Relaxed structures from a DFT study of Mo on W's site beside an adatom of H in free-standing monolayer 2H-WSe2

They can include metastable forms and reference structures, such as a clean host or a free molecule. Learned potentials proposed many of the starting structures, and made any amorphous part.

A slab (HMoSe72W35, net moment 1 μB), relaxed in rev-vdW-DF2:
109
Lattice="19.8263 0 0 -9.9132 17.1701 0 0 0 19" pbc="T T F"
Se 0.001 1.927 7.211
Se 3.306 1.909 7.221
Se 6.615 1.909 7.225
Se 9.92 1.909 7.237
Se -1.657 4.764 7.245
Se 1.653 4.781 7.224
Se 4.96 4.774 7.225
Se 8.266 4.773 7.233
Se 11.57 4.77 7.243
Se -3.307 7.629 7.243
Se -0.002 7.634 7.235
Se 3.306 7.637 7.232
Se 6.613 7.636 7.237
Se 9.916 7.635 7.243
Se 13.218 7.631 7.247
Se -4.959 10.492 7.243
Se -1.653 10.493 7.239
Se 1.654 10.497 7.239
Se 4.958 10.498 7.242
Se -6.616 13.353 7.245
Se -3.303 13.351 7.235
Se 0.004 13.355 7.239
Se -8.244 16.208 7.211
Se -4.946 16.211 7.224
Se -1.646 16.214 7.232
Se 1.657 16.215 7.243
Se 13.224 1.907 7.25
Se 16.522 1.887 7.27
Se 14.872 4.762 7.251
Se 8.263 10.499 7.25
Se 11.56 10.498 7.251
Se 3.311 13.359 7.25
Se 6.615 13.364 7.271
Se 9.895 13.365 7.269
Se 4.967 16.217 7.271
Se 8.255 16.213 7.291
Mo 0.043 0.025 8.865
W 6.612 0.001 8.908
W 9.913 0 8.918
W 13.209 0.002 8.932
W -1.645 2.852 8.928
W 1.651 2.871 8.9
W 4.96 2.864 8.902
W 8.262 2.862 8.912
W 11.566 2.863 8.925
W 14.871 2.858 8.939
W -3.304 5.725 8.927
W 0.004 5.725 8.914
W 3.307 5.726 8.907
W 6.61 5.724 8.911
W 9.914 5.724 8.92
W 13.218 5.723 8.928
W -4.956 8.586 8.926
W -1.652 8.585 8.92
W 1.652 8.585 8.916
W 4.956 8.585 8.917
W 8.262 8.585 8.924
W 11.565 8.586 8.928
W -6.607 11.446 8.927
W -3.304 11.447 8.92
W 0 11.447 8.92
W 3.304 11.447 8.926
W 6.606 11.438 8.932
W 9.911 11.449 8.939
W -8.265 14.319 8.928
W -4.953 14.311 8.914
W -1.652 14.308 8.916
W 1.652 14.308 8.926
W 4.951 14.306 8.947
W -6.601 17.164 8.9
W 8.251 14.312 8.976
W 6.607 17.16 8.976
Se 0.016 1.9 10.584
Se 3.306 1.909 10.576
Se 6.606 1.909 10.588
Se 9.907 1.908 10.598
Se 13.21 1.91 10.615
Se 16.528 1.923 10.627
Se -1.643 4.77 10.601
Se 1.658 4.77 10.59
Se 4.957 4.767 10.588
Se 8.258 4.768 10.595
Se 11.562 4.77 10.605
Se 14.871 4.774 10.612
Se -3.301 7.633 10.606
Se 0.002 7.63 10.598
Se 3.304 7.627 10.595
Se 6.606 7.626 10.598
Se 9.912 7.628 10.605
Se 13.219 7.632 10.608
Se -4.953 10.495 10.607
Se -1.652 10.493 10.601
Se 1.649 10.489 10.601
Se 4.95 10.483 10.607
Se 8.259 10.485 10.615
Se 11.57 10.492 10.611
Se 3.292 13.348 10.617
Se 6.593 13.331 10.628
Se -6.604 13.362 10.601
Se -3.304 13.357 10.598
Se -0.005 13.354 10.601
Se 9.929 13.352 10.627
Se -8.26 16.234 10.584
Se -4.954 16.221 10.59
Se -1.656 16.218 10.595
Se 1.64 16.216 10.607
Se 4.928 16.215 10.628
Se 8.189 16.175 10.753
H 7.146 15.571 11.789

A slab (HMoSe72W35, charge -1), relaxed in rev-vdW-DF2:
109
Lattice="19.8263 0 0 -9.9132 17.1701 0 0 0 19" pbc="T T F"
Se -0.001 1.931 7.185
Se 3.305 1.909 7.208
Se 6.614 1.907 7.218
Se 9.92 1.906 7.231
Se 13.226 1.904 7.239
Se -1.658 4.766 7.231
Se 1.651 4.781 7.213
Se 4.958 4.774 7.218
Se 8.265 4.771 7.227
Se 11.571 4.768 7.236
Se 14.876 4.758 7.244
Se -3.306 7.631 7.235
Se -0.003 7.635 7.227
Se 3.304 7.637 7.225
Se 6.611 7.637 7.23
Se 9.915 7.635 7.234
Se 13.219 7.631 7.238
Se -4.957 10.491 7.233
Se -1.652 10.493 7.232
Se 1.654 10.498 7.233
Se 4.956 10.499 7.232
Se 8.262 10.502 7.237
Se 11.559 10.503 7.241
Se -6.614 13.351 7.228
Se -3.302 13.35 7.226
Se 0.005 13.354 7.233
Se 3.314 13.36 7.244
Se -8.243 16.205 7.184
Se -4.947 16.21 7.212
Se -1.647 16.214 7.226
Se 1.658 16.213 7.234
Se 8.242 16.206 7.243
Se 16.524 1.88 7.261
Se 6.618 13.373 7.264
Se 9.891 13.371 7.257
Se 4.977 16.215 7.265
Mo 0.019 0.012 8.814
W 6.609 -0.001 8.9
W -1.633 2.854 8.906
W 1.645 2.866 8.881
W 4.957 2.862 8.892
W 8.261 2.861 8.905
W 11.569 2.86 8.916
W 14.869 2.853 8.928
W -3.301 5.726 8.917
W 0.001 5.725 8.903
W 3.304 5.724 8.9
W 6.608 5.724 8.904
W 9.914 5.724 8.912
W 13.221 5.722 8.918
W -4.954 8.586 8.917
W -1.652 8.586 8.913
W 1.651 8.585 8.909
W 4.954 8.587 8.909
W 8.261 8.589 8.913
W 11.566 8.588 8.916
W -6.605 11.448 8.915
W -3.304 11.446 8.912
W -0.001 11.446 8.913
W 3.305 11.447 8.918
W 6.604 11.442 8.916
W 9.905 11.451 8.925
W -8.259 14.328 8.903
W -4.955 14.309 8.901
W -1.652 14.307 8.908
W 1.653 14.308 8.919
W 4.953 14.306 8.944
W -6.609 17.162 8.88
W 0 17.166 8.911
W 3.299 17.168 8.918
W 8.243 14.346 8.973
W 6.632 17.135 8.975
Se 0.007 1.869 10.559
Se 3.296 1.903 10.558
Se 6.602 1.907 10.58
Se 9.909 1.907 10.589
Se 13.214 1.903 10.605
Se 16.538 1.916 10.608
Se -1.642 4.762 10.587
Se 1.651 4.759 10.577
Se 4.954 4.764 10.58
Se 8.257 4.768 10.587
Se 11.565 4.769 10.595
Se 14.875 4.769 10.599
Se -3.301 7.633 10.598
Se 0.002 7.627 10.589
Se 3.303 7.626 10.587
Se 6.606 7.629 10.588
Se 9.912 7.632 10.594
Se 13.218 7.632 10.597
Se -4.954 10.496 10.597
Se -1.653 10.493 10.594
Se 1.65 10.489 10.593
Se 4.953 10.488 10.599
Se 8.256 10.492 10.602
Se 11.567 10.498 10.596
Se 3.293 13.348 10.61
Se 6.597 13.343 10.625
Se -6.611 13.367 10.584
Se -3.308 13.358 10.588
Se -0.005 13.354 10.593
Se 9.929 13.363 10.606
Se -8.291 16.241 10.558
Se -4.966 16.22 10.576
Se -1.658 16.217 10.587
Se 1.646 16.215 10.6
Se 4.941 16.211 10.627
Se 8.16 16.157 10.793
H 7.018 15.496 11.816
